Relaxed structures: P63/mmc Ti2GaN(0001) on R-3m KLaS2(0001)

9 cells of Ti2GaN(0001) on 4 of KLaS2(0001), with [1-210] along [1-210]; the film is strained by −4.9% and −4.9% in the plane and +2.7% along its normal. The learned potential PET-MAD placed the film on the substrate, for up to three pairs of terminations. DFT then relaxed up to 6 Å on each side of the interface, with the rest of the substrate held and the rest of the film rigid, and the same atoms of each slab alone.

The interface (18 Ga, 12 K, 12 La, 18 N, 24 S and 36 Ti atoms), relaxed in r2SCAN+rVV10:
120
Lattice="-8.5438 0 0 4.2719 -7.3992 0 0 0 50.4" pbc="T T F"
K -2.17 -3.719 7.273
K -4.306 -0.02 7.273
S -0.037 -4.953 9.01
S -2.173 -1.253 9.01
S -4.249 -4.918 9.084
S -6.385 -1.219 9.084
La 2.153 -6.157 10.536
La 0.017 -2.457 10.536
La -2.157 -6.176 10.632
La -4.293 -2.477 10.632
S 0.026 -7.382 12.129
S -2.11 -3.683 12.129
S 2.108 -3.716 12.123
S -0.028 -0.016 12.123
K -4.272 -4.933 14.179
K 0 -4.933 14.179
K -6.408 -1.233 14.179
K -2.136 -1.233 14.179
S -2.136 -6.166 16.272
S 2.136 -6.166 16.272
S -4.272 -2.466 16.272
S 0 -2.466 16.272
La -2.136 -3.7 17.81
La 2.136 -3.7 17.81
La -4.272 0 17.81
La 0 0 17.81
S -4.272 -4.933 19.347
S 0 -4.933 19.347
S -6.408 -1.233 19.347
S -2.136 -1.233 19.347
K -2.136 -6.166 21.44
K 2.136 -6.166 21.44
K -4.272 -2.466 21.44
K 0 -2.466 21.44
S -4.252 -7.387 23.494
S -6.39 -3.685 23.494
S -2.165 -3.714 23.474
S -4.307 -0.018 23.48
La 0.005 -4.927 24.985
La -2.131 -1.228 24.984
La -4.298 -4.944 25.078
La -6.441 -1.248 25.091
S 2.102 -6.184 26.491
S -0.05 -2.494 26.506
S -2.111 -6.15 26.553
S -4.249 -2.447 26.551
K 0.033 -7.373 28.357
K -2.151 -3.7 28.372
Ti -4.101 -6.376 31.803
Ti -1.25 -6.376 31.83
Ti 1.585 -6.385 31.825
Ti -5.521 -3.913 31.802
Ti 0.161 -3.919 31.816
Ti -1.264 -1.452 31.815
Ti -6.948 -1.446 31.806
Ti -4.096 -1.446 31.834
Ti -2.674 -3.912 31.854
N -2.674 -7.208 32.999
N 0.176 -7.206 33.018
N 3.025 -7.206 32.997
N -4.1 -4.742 33.007
N -1.245 -4.74 33.021
N 1.601 -4.738 32.996
N -5.523 -2.275 33
N -2.671 -2.272 33.021
N 0.176 -2.273 32.994
Ti -2.671 -5.568 34.205
Ti 0.182 -5.562 34.206
Ti 3.026 -5.564 34.193
Ti -4.098 -3.098 34.205
Ti -1.24 -3.095 34.206
Ti 1.602 -3.097 34.191
Ti -5.521 -0.632 34.201
Ti -2.666 -0.63 34.206
Ti 0.178 -0.631 34.191
Ga -4.101 -6.382 36.415
Ga -1.253 -6.382 36.415
Ga 1.595 -6.382 36.415
Ga -5.525 -3.916 36.415
Ga -2.677 -3.916 36.415
Ga 0.171 -3.916 36.415
Ga -6.949 -1.449 36.415
Ga -4.101 -1.449 36.415
Ga -1.253 -1.449 36.415
Ti -2.676 -5.56 38.593
Ti 0.172 -5.56 38.593
Ti 3.02 -5.56 38.593
Ti -4.1 -3.093 38.593
Ti -1.252 -3.093 38.593
Ti 1.596 -3.093 38.593
Ti -5.524 -0.627 38.593
Ti -2.676 -0.627 38.593
Ti 0.172 -0.627 38.593
N -2.676 -7.203 39.795
N 0.172 -7.203 39.795
N 3.02 -7.203 39.795
N -4.1 -4.736 39.795
N -1.252 -4.736 39.795
N 1.596 -4.736 39.795
N -5.524 -2.27 39.795
N -2.676 -2.27 39.795
N 0.172 -2.27 39.795
Ti -4.099 -6.379 40.991
Ti -1.251 -6.379 40.991
Ti 1.597 -6.379 40.991
Ti -5.523 -3.913 40.991
Ti -2.675 -3.913 40.991
Ti 0.173 -3.913 40.991
Ti -6.947 -1.446 40.991
Ti -4.099 -1.446 40.991
Ti -1.251 -1.446 40.991
Ga -2.675 -5.555 43.197
Ga 0.173 -5.555 43.197
Ga 3.021 -5.555 43.197
Ga -4.099 -3.088 43.197
Ga -1.251 -3.088 43.197
Ga 1.597 -3.088 43.197
Ga -5.523 -0.622 43.197
Ga -2.675 -0.622 43.197
Ga 0.173 -0.622 43.197

The strained slab of P63/mmc Ti2GaN(0001) alone (18 Ga, 18 N and 36 Ti atoms), relaxed in r2SCAN+rVV10:
72
Lattice="-8.5438 0 0 4.2719 -7.3992 0 0 0 25.6" pbc="T T F"
Ti -4.109 -6.384 7.111
Ti -1.261 -6.384 7.111
Ti 1.586 -6.384 7.111
Ti -5.533 -3.918 7.111
Ti -2.685 -3.918 7.111
Ti 0.162 -3.918 7.111
Ti -6.957 -1.451 7.111
Ti -4.109 -1.451 7.111
Ti -1.262 -1.451 7.111
N -2.678 -7.21 8.296
N 0.17 -7.21 8.296
N 3.018 -7.21 8.296
N -4.102 -4.744 8.296
N -1.254 -4.744 8.296
N 1.594 -4.744 8.296
N -5.526 -2.278 8.296
N -2.678 -2.278 8.296
N 0.17 -2.278 8.296
Ti -2.675 -5.568 9.491
Ti 0.172 -5.568 9.491
Ti 3.02 -5.568 9.491
Ti -4.099 -3.101 9.491
Ti -1.252 -3.101 9.491
Ti 1.597 -3.101 9.491
Ti -5.523 -0.635 9.491
Ti -2.675 -0.635 9.491
Ti 0.172 -0.635 9.491
Ga -4.106 -6.386 11.705
Ga -1.258 -6.386 11.705
Ga 1.59 -6.386 11.705
Ga -5.53 -3.92 11.705
Ga -2.682 -3.92 11.705
Ga 0.166 -3.92 11.705
Ga -6.954 -1.454 11.705
Ga -4.106 -1.454 11.705
Ga -1.258 -1.454 11.705
Ti -2.681 -5.564 13.883
Ti 0.167 -5.564 13.883
Ti 3.015 -5.564 13.883
Ti -4.105 -3.097 13.883
Ti -1.257 -3.097 13.883
Ti 1.591 -3.097 13.883
Ti -5.529 -0.631 13.883
Ti -2.681 -0.631 13.883
Ti 0.167 -0.631 13.883
N -2.681 -7.207 15.085
N 0.167 -7.207 15.085
N 3.015 -7.207 15.085
N -4.105 -4.741 15.085
N -1.257 -4.741 15.085
N 1.591 -4.741 15.085
N -5.529 -2.274 15.085
N -2.681 -2.274 15.085
N 0.167 -2.274 15.085
Ti -4.104 -6.383 16.281
Ti -1.256 -6.383 16.281
Ti 1.592 -6.383 16.281
Ti -5.528 -3.917 16.281
Ti -2.68 -3.917 16.281
Ti 0.168 -3.917 16.281
Ti -6.952 -1.45 16.281
Ti -4.104 -1.45 16.281
Ti -1.256 -1.45 16.281
Ga -2.68 -5.559 18.488
Ga 0.168 -5.559 18.488
Ga 3.016 -5.559 18.488
Ga -4.104 -3.093 18.488
Ga -1.256 -3.093 18.488
Ga 1.592 -3.093 18.488
Ga -5.528 -0.626 18.488
Ga -2.68 -0.626 18.488
Ga 0.168 -0.626 18.488

The interface (18 Ga, 12 K, 12 La, 18 N, 24 S and 36 Ti atoms), relaxed in r2SCAN+rVV10:
120
Lattice="-8.5438 0 0 4.2719 -7.3992 0 0 0 50.4" pbc="T T F"
K -2.17 -3.719 7.28
K -4.306 -0.02 7.28
S -0.037 -4.953 9.016
S -2.173 -1.253 9.016
S -4.249 -4.918 9.091
S -6.385 -1.219 9.091
La 2.153 -6.157 10.542
La 0.017 -2.457 10.542
La -2.157 -6.176 10.639
La -4.293 -2.477 10.639
S 0.026 -7.382 12.135
S -2.11 -3.683 12.135
S 2.108 -3.716 12.13
S -0.028 -0.016 12.13
K -4.272 -4.933 14.185
K 0 -4.933 14.185
K -6.408 -1.233 14.185
K -2.136 -1.233 14.185
S -2.136 -6.166 16.279
S 2.136 -6.166 16.279
S -4.272 -2.466 16.279
S 0 -2.466 16.279
La -2.136 -3.7 17.816
La 2.136 -3.7 17.816
La -4.272 0 17.816
La 0 0 17.816
S -4.272 -4.933 19.354
S 0 -4.933 19.354
S -6.408 -1.233 19.354
S -2.136 -1.233 19.354
K -2.136 -6.166 21.447
K 2.136 -6.166 21.447
K -4.272 -2.466 21.447
K 0 -2.466 21.447
S -4.239 -7.383 23.531
S -6.376 -3.683 23.531
S -2.159 -3.715 23.508
S -4.3 -0.017 23.512
La 0.018 -4.925 25.014
La -2.118 -1.225 25.014
La -4.285 -4.944 25.116
La -6.425 -1.246 25.127
S 2.114 -6.182 26.54
S -0.034 -2.489 26.544
S -2.094 -6.148 26.621
S -4.233 -2.444 26.62
K 0.072 -7.364 28.406
K -2.109 -3.688 28.401
Ga 3.21 -5.567 31.714
Ga -2.465 -5.541 31.718
Ga 0.349 -5.536 31.724
Ga -6.7 -3.096 31.72
Ga -3.86 -3.099 31.711
Ga -8.145 -0.605 31.718
Ga -2.461 -0.638 31.716
Ga -0.968 -3.05 31.753
Ga -5.329 -0.635 31.752
Ti -3.886 -6.369 33.946
Ti 1.808 -6.37 33.95
Ti -5.306 -3.905 33.949
Ti -2.456 -3.903 33.949
Ti -1.04 -6.372 33.959
Ti 0.39 -3.906 33.961
Ti -6.738 -1.44 33.952
Ti -3.886 -1.439 33.956
Ti -1.038 -1.435 33.957
N -2.463 -7.194 35.172
N 0.388 -7.193 35.171
N 3.235 -7.191 35.17
N -3.884 -4.726 35.169
N -1.036 -4.726 35.174
N 1.814 -4.727 35.172
N -5.31 -2.262 35.171
N -2.46 -2.26 35.173
N 0.386 -2.26 35.176
Ti -5.31 -5.548 36.367
Ti -2.464 -5.548 36.369
Ti 0.386 -5.548 36.368
Ti -6.732 -3.081 36.368
Ti -3.886 -3.083 36.368
Ti -1.039 -3.082 36.368
Ti -8.158 -0.612 36.368
Ti -5.311 -0.615 36.368
Ti -2.461 -0.614 36.366
Ga -3.88 -6.373 38.568
Ga -1.032 -6.373 38.568
Ga 1.815 -6.373 38.568
Ga -5.304 -3.907 38.568
Ga -2.456 -3.907 38.568
Ga 0.392 -3.907 38.568
Ga -6.728 -1.44 38.568
Ga -3.88 -1.44 38.568
Ga -1.032 -1.44 38.568
Ti -5.306 -5.548 40.754
Ti -2.458 -5.548 40.754
Ti 0.39 -5.548 40.754
Ti -6.73 -3.082 40.754
Ti -3.882 -3.082 40.754
Ti -1.035 -3.082 40.754
Ti -8.154 -0.616 40.754
Ti -5.306 -0.616 40.754
Ti -2.458 -0.616 40.754
N -2.459 -7.193 41.958
N 0.389 -7.193 41.958
N 3.237 -7.193 41.958
N -3.883 -4.727 41.958
N -1.035 -4.727 41.958
N 1.813 -4.727 41.958
N -5.307 -2.26 41.958
N -2.459 -2.26 41.958
N 0.389 -2.26 41.958
Ti -3.884 -6.375 43.158
Ti -1.036 -6.375 43.158
Ti 1.812 -6.375 43.158
Ti -5.308 -3.908 43.158
Ti -2.46 -3.908 43.158
Ti 0.387 -3.908 43.158
Ti -6.732 -1.442 43.158
Ti -3.884 -1.442 43.158
Ti -1.036 -1.442 43.158

The strained slab of P63/mmc Ti2GaN(0001) alone (18 Ga, 18 N and 36 Ti atoms), relaxed in r2SCAN+rVV10:
72
Lattice="-8.5438 0 0 4.2719 -7.3992 0 0 0 25.6" pbc="T T F"
Ga -5.292 -5.55 7.057
Ga -2.444 -5.55 7.057
Ga 0.404 -5.55 7.057
Ga -6.716 -3.084 7.057
Ga -3.868 -3.084 7.057
Ga -1.02 -3.084 7.057
Ga -8.14 -0.617 7.057
Ga -5.292 -0.617 7.057
Ga -2.444 -0.617 7.057
Ti -3.873 -6.369 9.28
Ti -1.025 -6.369 9.28
Ti 1.823 -6.369 9.28
Ti -5.297 -3.903 9.28
Ti -2.449 -3.903 9.28
Ti 0.399 -3.903 9.28
Ti -6.721 -1.437 9.28
Ti -3.873 -1.437 9.28
Ti -1.025 -1.437 9.28
N -2.448 -7.192 10.501
N 0.4 -7.192 10.501
N 3.248 -7.192 10.501
N -3.872 -4.726 10.501
N -1.024 -4.726 10.501
N 1.824 -4.726 10.501
N -5.296 -2.259 10.501
N -2.448 -2.259 10.501
N 0.4 -2.259 10.501
Ti -5.298 -5.547 11.696
Ti -2.45 -5.547 11.696
Ti 0.398 -5.547 11.696
Ti -6.722 -3.08 11.696
Ti -3.874 -3.08 11.696
Ti -1.026 -3.08 11.696
Ti -8.146 -0.614 11.696
Ti -5.298 -0.614 11.696
Ti -2.45 -0.614 11.696
Ga -3.868 -6.373 13.895
Ga -1.02 -6.373 13.895
Ga 1.828 -6.373 13.895
Ga -5.292 -3.906 13.895
Ga -2.444 -3.906 13.895
Ga 0.404 -3.906 13.895
Ga -6.716 -1.44 13.895
Ga -3.868 -1.44 13.895
Ga -1.02 -1.44 13.895
Ti -5.294 -5.548 16.081
Ti -2.446 -5.548 16.081
Ti 0.402 -5.548 16.081
Ti -6.718 -3.082 16.081
Ti -3.87 -3.082 16.081
Ti -1.022 -3.082 16.081
Ti -8.142 -0.615 16.081
Ti -5.294 -0.615 16.081
Ti -2.446 -0.615 16.081
N -2.446 -7.193 17.286
N 0.402 -7.193 17.286
N 3.25 -7.193 17.286
N -3.87 -4.726 17.286
N -1.022 -4.726 17.286
N 1.826 -4.726 17.286
N -5.294 -2.26 17.286
N -2.446 -2.26 17.286
N 0.402 -2.26 17.286
Ti -3.872 -6.374 18.486
Ti -1.024 -6.374 18.486
Ti 1.824 -6.374 18.486
Ti -5.296 -3.908 18.486
Ti -2.448 -3.908 18.486
Ti 0.4 -3.908 18.486
Ti -6.72 -1.441 18.486
Ti -3.872 -1.441 18.486
Ti -1.024 -1.441 18.486
